Relaxed structures: I4/mcm Ta2Si(101) on Pbcn W2C(010)

4 cells of Ta2Si(101) on 4 of W2C(010), with [1-1-1] along [001]; the film is strained by +3.3% and −3.3% in the plane and +0.3% along its normal. The learned potential PET-MAD placed the film on the substrate, for up to three pairs of terminations. DFT then relaxed up to 6 Å on each side of the interface, with the rest of the substrate held and the rest of the film rigid, and the same atoms of each slab alone.

The interface (32 C, 24 Si, 48 Ta and 64 W atoms), relaxed in r2SCAN+rVV10:
168
Lattice="0 5.1941 0 -18.8192 0 0 0 0 35.84" pbc="T T F"
C -16.471 3.896 6.634
C -11.767 3.896 6.634
C -7.062 3.896 6.634
C -2.357 3.896 6.634
W -15.475 0.396 6.92
W -10.771 0.396 6.92
W -6.066 0.396 6.92
W -1.361 0.396 6.92
W -17.45 2.192 6.923
W -12.745 2.192 6.923
W -8.04 2.192 6.923
W -3.335 2.192 6.923
C -14.115 1.294 8.261
C -9.411 1.294 8.261
C -4.706 1.294 8.261
C -0.001 1.294 8.261
W -15.307 3.009 8.268
W -10.602 3.009 8.268
W -5.897 3.009 8.268
W -1.192 3.009 8.268
W -17.625 4.775 8.269
W -12.921 4.775 8.269
W -8.216 4.775 8.269
W -3.511 4.775 8.269
W -15.319 0.425 9.79
W -10.614 0.425 9.79
W -5.91 0.425 9.79
W -1.205 0.425 9.79
W -17.616 2.167 9.787
W -12.911 2.167 9.787
W -8.207 2.167 9.787
W -3.502 2.167 9.787
C -14.115 3.893 9.777
C -9.41 3.893 9.777
C -4.705 3.893 9.777
C 0 3.893 9.777
C -16.467 1.299 11.327
C -11.762 1.299 11.327
C -7.057 1.299 11.327
C -2.352 1.299 11.327
W -15.254 3.02 11.301
W -10.549 3.02 11.301
W -5.844 3.02 11.301
W -1.139 3.02 11.301
W -17.681 4.77 11.303
W -12.976 4.77 11.303
W -8.271 4.77 11.303
W -3.566 4.77 11.303
W -15.271 0.438 12.843
W -10.577 0.386 12.789
W -5.85 0.405 12.788
W -1.147 0.457 12.848
W -17.644 2.194 12.845
W -12.962 2.158 12.84
W -8.277 2.152 12.793
W -3.542 2.188 12.806
C -16.456 3.911 12.81
C -11.789 3.882 12.788
C -7.067 3.877 12.763
C -2.332 3.91 12.783
C -9.453 1.23 14.311
C -4.719 1.291 14.304
W -10.641 2.945 14.316
W -5.929 2.995 14.298
W -1.167 3.086 14.342
W -8.217 4.724 14.304
W -3.513 4.778 14.312
C -18.787 1.35 14.371
C -14.098 1.298 14.386
W -15.295 3.03 14.369
W -17.606 4.814 14.372
W -12.903 4.768 14.373
W -5.947 0.401 15.762
W -8.229 2.072 15.761
W -3.552 2.191 15.792
C -9.367 3.808 15.787
C -4.771 3.897 15.807
W -10.585 0.321 15.866
W -15.261 0.459 15.915
W -1.181 0.565 15.889
W -12.913 2.098 15.945
W -17.627 2.231 15.938
C -14.016 3.9 15.907
C -18.768 3.999 15.916
W -10.586 2.859 17.191
W -6.036 2.93 17.233
W -15.423 3.138 17.241
W -1.395 3.278 17.231
W -3.478 4.752 17.214
W -8.137 4.665 17.287
C -7.107 1.216 17.424
C -2.45 1.409 17.411
W -12.844 4.654 17.528
W -17.616 4.914 17.488
C -11.641 1.116 17.562
C -16.504 1.429 17.587
Ta -4.096 1.83 18.801
Ta -14.994 0.572 18.922
Ta -0.948 1.297 18.978
Ta -10.243 4.922 18.998
Si -5.186 4.468 19.054
Si -9.281 2.343 19.212
Si -14.117 3.24 19.309
Si -0.174 3.972 19.334
Ta -7.158 0.96 19.609
Ta -11.907 2.069 19.57
Ta -16.67 3.033 19.737
Ta -2.674 4.241 19.941
Ta -7.723 3.573 20.801
Ta -17.275 0.468 20.87
Ta -12.532 4.705 20.869
Ta -2.971 1.803 21.185
Si -5.549 2.112 21.226
Si -10.305 3.399 21.206
Si -15.048 4.47 21.255
Si -0.887 0.353 21.373
Ta -9.668 0.845 21.542
Ta -14.393 1.893 21.546
Ta -4.955 4.729 21.59
Ta -0.243 2.975 21.662
Ta -7.189 0.718 22.915
Ta -11.91 1.993 22.91
Ta -16.613 3.195 22.916
Ta -2.523 4.464 22.997
Si -15.968 0.622 23.192
Si -6.554 3.316 23.19
Si -11.248 4.609 23.186
Si -1.834 1.88 23.355
Ta -9.089 3.247 23.525
Ta -18.469 0.539 23.622
Ta -4.42 1.909 23.637
Ta -13.791 4.498 23.552
Ta -9.653 0.684 24.833
Ta -14.358 1.982 24.833
Ta -0.243 3.281 24.833
Ta -4.948 4.58 24.833
Si -12.193 0.606 25.211
Si -16.898 1.905 25.211
Si -2.783 3.203 25.211
Si -7.488 4.502 25.211
Ta -2.105 0.609 25.534
Ta -6.81 1.908 25.534
Ta -11.514 3.206 25.534
Ta -16.219 4.505 25.534
Ta -18.495 0.601 26.819
Ta -4.381 1.899 26.819
Ta -9.085 3.198 26.819
Ta -13.79 4.497 26.819
Si -8.428 0.647 27.123
Si -13.133 1.946 27.123
Si -17.838 3.244 27.123
Si -3.723 4.543 27.123
Ta -10.953 0.543 27.514
Ta -15.657 1.842 27.514
Ta -1.543 3.14 27.514
Ta -6.248 4.439 27.514
Ta -2.047 0.633 28.606
Ta -6.752 1.931 28.606
Ta -11.457 3.23 28.606
Ta -16.161 4.529 28.606
Ta -13.398 0.442 29.196
Ta -18.103 1.74 29.196
Ta -3.989 3.039 29.196
Ta -8.693 4.337 29.196
Si -4.611 0.504 29.282
Si -9.316 1.803 29.282
Si -14.02 3.101 29.282
Si -18.725 4.4 29.282

The strained slab of I4/mcm Ta2Si(101) alone (24 Si and 48 Ta atoms), relaxed in r2SCAN+rVV10:
72
Lattice="0 5.1941 0 -18.8192 0 0 0 0 24" pbc="T T F"
Si -4.682 0.682 6.897
Si -9.386 1.98 6.897
Si -14.091 3.279 6.897
Si -18.796 4.577 6.897
Ta -14.65 0.721 7.011
Ta -0.536 2.019 7.011
Ta -5.241 3.318 7.011
Ta -9.944 4.616 7.011
Ta -7.239 0.595 7.593
Ta -11.944 1.893 7.594
Ta -16.649 3.192 7.594
Ta -2.535 4.49 7.593
Ta -17.178 0.679 8.64
Ta -3.064 1.977 8.64
Ta -7.769 3.276 8.64
Ta -12.474 4.574 8.64
Si -0.885 0.599 9.085
Si -5.59 1.898 9.085
Si -10.294 3.196 9.085
Si -14.999 4.495 9.085
Ta -9.626 0.643 9.366
Ta -14.331 1.941 9.366
Ta -0.216 3.24 9.366
Ta -4.921 4.538 9.366
Ta -7.193 0.621 10.721
Ta -11.898 1.919 10.721
Ta -16.603 3.218 10.721
Ta -2.488 4.517 10.721
Si -15.943 0.639 10.988
Si -1.829 1.937 10.988
Si -6.534 3.236 10.988
Si -11.239 4.535 10.988
Ta -18.474 0.59 11.374
Ta -4.36 1.889 11.374
Ta -9.064 3.187 11.374
Ta -13.769 4.486 11.374
Ta -9.623 0.669 12.606
Ta -14.328 1.967 12.606
Ta -0.214 3.266 12.606
Ta -4.919 4.564 12.606
Si -12.163 0.591 12.984
Si -16.868 1.889 12.984
Si -2.754 3.188 12.984
Si -7.458 4.486 12.984
Ta -2.075 0.594 13.307
Ta -6.78 1.892 13.307
Ta -11.485 3.191 13.307
Ta -16.19 4.489 13.307
Ta -18.466 0.586 14.592
Ta -4.351 1.884 14.592
Ta -9.056 3.183 14.592
Ta -13.761 4.481 14.592
Si -8.399 0.632 14.896
Si -13.103 1.931 14.896
Si -17.808 3.229 14.896
Si -3.694 4.528 14.896
Ta -10.923 0.528 15.287
Ta -15.628 1.826 15.287
Ta -1.513 3.125 15.287
Ta -6.218 4.423 15.287
Ta -2.018 0.618 16.379
Ta -6.722 1.916 16.379
Ta -11.427 3.215 16.379
Ta -16.132 4.513 16.379
Ta -13.369 0.426 16.969
Ta -18.073 1.725 16.969
Ta -3.959 3.023 16.969
Ta -8.664 4.322 16.969
Si -4.581 0.489 17.056
Si -9.286 1.787 17.056
Si -13.991 3.086 17.056
Si -18.696 4.384 17.056

The interface (32 C, 24 Si, 48 Ta and 64 W atoms), relaxed in r2SCAN+rVV10:
168
Lattice="0 5.1941 0 -18.8192 0 0 0 0 35.84" pbc="T T F"
C -16.471 1.294 6.622
C -11.766 1.294 6.622
C -7.061 1.294 6.622
C -2.356 1.294 6.622
W -15.214 2.858 6.963
W -10.509 2.858 6.963
W -5.804 2.858 6.963
W -1.1 2.858 6.963
W -17.721 4.918 6.965
W -13.016 4.918 6.965
W -8.311 4.918 6.965
W -3.607 4.918 6.965
W -15.199 0.4 8.186
W -10.494 0.4 8.186
W -5.789 0.4 8.186
W -1.085 0.4 8.186
W -17.732 2.187 8.187
W -13.027 2.187 8.187
W -8.322 2.187 8.187
W -3.617 2.187 8.187
C -16.465 3.89 8.195
C -11.76 3.89 8.195
C -7.056 3.89 8.195
C -2.351 3.89 8.195
C -14.114 1.295 9.776
C -9.409 1.295 9.776
C -4.705 1.295 9.776
C 0 1.295 9.776
W -15.332 3.035 9.781
W -10.627 3.035 9.781
W -5.922 3.035 9.781
W -1.218 3.035 9.781
W -17.603 4.747 9.778
W -12.899 4.747 9.778
W -8.194 4.747 9.778
W -3.489 4.747 9.778
W -15.331 0.425 11.256
W -10.626 0.425 11.256
W -5.921 0.425 11.256
W -1.216 0.425 11.256
W -17.605 2.166 11.256
W -12.9 2.166 11.256
W -8.195 2.166 11.256
W -3.49 2.166 11.256
C -14.114 3.893 11.252
C -9.409 3.893 11.252
C -4.705 3.893 11.252
C 0 3.893 11.252
C -16.459 1.24 12.813
C -11.771 1.302 12.836
C -7.083 1.35 12.809
C -2.349 1.293 12.789
W -15.232 2.954 12.802
W -10.549 3.03 12.827
W -1.123 2.989 12.794
W -5.872 3.083 12.805
W -17.653 4.695 12.818
W -12.972 4.758 12.833
W -8.284 4.817 12.79
W -3.556 4.767 12.774
W -1.111 0.364 14.203
W -5.873 0.497 14.244
W -3.583 2.228 14.199
W -15.221 0.33 14.278
W -10.548 0.443 14.311
W -17.643 2.042 14.32
W -8.295 2.259 14.294
C -16.433 3.783 14.301
C -2.329 3.871 14.264
C -7.113 3.99 14.299
W -12.97 2.151 14.354
C -11.786 3.909 14.35
W -3.523 4.904 15.707
C -0.001 1.086 15.848
C -4.652 1.471 15.776
W -1.214 2.79 15.772
W -5.896 3.206 15.805
W -17.654 4.542 15.805
C -14.056 1.206 15.912
C -9.331 1.429 15.905
W -15.339 2.871 15.903
W -10.589 3.118 15.894
W -8.19 4.888 15.917
W -12.924 4.657 15.977
W -15.402 0.208 17.11
W -5.922 0.72 17.143
W -1.259 5.131 17.095
W -10.634 0.525 17.176
W -3.505 2.488 17.247
C -4.685 4.207 17.258
W -17.733 1.897 17.417
W -8.193 2.432 17.447
C -18.808 3.565 17.391
W -12.933 2.102 17.527
C -14.232 3.722 17.526
C -9.378 4.119 17.512
Ta -10.773 3.232 18.925
Ta -15.507 2.408 18.989
Ta -5.869 3.987 18.976
Si -2.361 3.729 19.22
Ta -1.567 1.182 19.274
Si -6.773 1.536 19.334
Si -16.41 5.049 19.328
Si -11.604 0.764 19.404
Ta -13.769 4.739 19.431
Ta -9.054 0.515 19.626
Ta -18.538 3.638 19.595
Ta -4.289 1.852 19.852
Ta -17.859 1.132 20.945
Ta -13.123 2.268 20.88
Ta -8.363 3.225 20.877
Ta -3.726 4.719 21.137
Si -15.279 0.904 21.217
Si -10.582 1.996 21.262
Si -1.171 4.849 21.348
Si -5.88 3.241 21.423
Ta -15.945 3.529 21.564
Ta -11.238 4.601 21.577
Ta -6.573 0.622 21.675
Ta -1.849 2.297 21.653
Ta -9.014 0.749 22.924
Ta -13.705 4.749 22.916
Ta -4.295 2.043 23.009
Ta -18.395 3.475 22.958
Si -14.359 2.172 23.211
Si -9.651 3.371 23.211
Si -0.238 0.881 23.258
Si -4.962 4.655 23.33
Ta -16.509 0.821 23.564
Ta -11.827 2.067 23.567
Ta -7.149 3.321 23.641
Ta -2.401 4.685 23.658
Ta -6.553 0.86 24.852
Ta -1.848 2.159 24.852
Ta -15.962 3.457 24.852
Ta -11.258 4.756 24.852
Si -4.013 0.782 25.23
Si -18.127 2.081 25.23
Si -13.423 3.379 25.23
Si -8.718 4.678 25.23
Ta -14.101 0.785 25.553
Ta -9.396 2.084 25.553
Ta -4.691 3.382 25.553
Ta -18.806 4.681 25.553
Ta -16.53 0.777 26.838
Ta -11.825 2.075 26.838
Ta -7.12 3.374 26.838
Ta -2.416 4.673 26.838
Si -7.778 0.823 27.142
Si -3.073 2.122 27.142
Si -17.187 3.42 27.142
Si -12.482 4.719 27.142
Ta -5.253 0.719 27.533
Ta -0.548 2.018 27.533
Ta -14.663 3.316 27.533
Ta -9.958 4.615 27.533
Ta -14.159 0.809 28.625
Ta -9.454 2.107 28.625
Ta -4.749 3.406 28.625
Ta -0.044 4.705 28.625
Ta -2.808 0.618 29.215
Ta -16.922 1.916 29.215
Ta -12.217 3.215 29.215
Ta -7.513 4.513 29.215
Si -11.595 0.68 29.302
Si -6.89 1.979 29.302
Si -2.185 3.277 29.302
Si -16.3 4.576 29.302
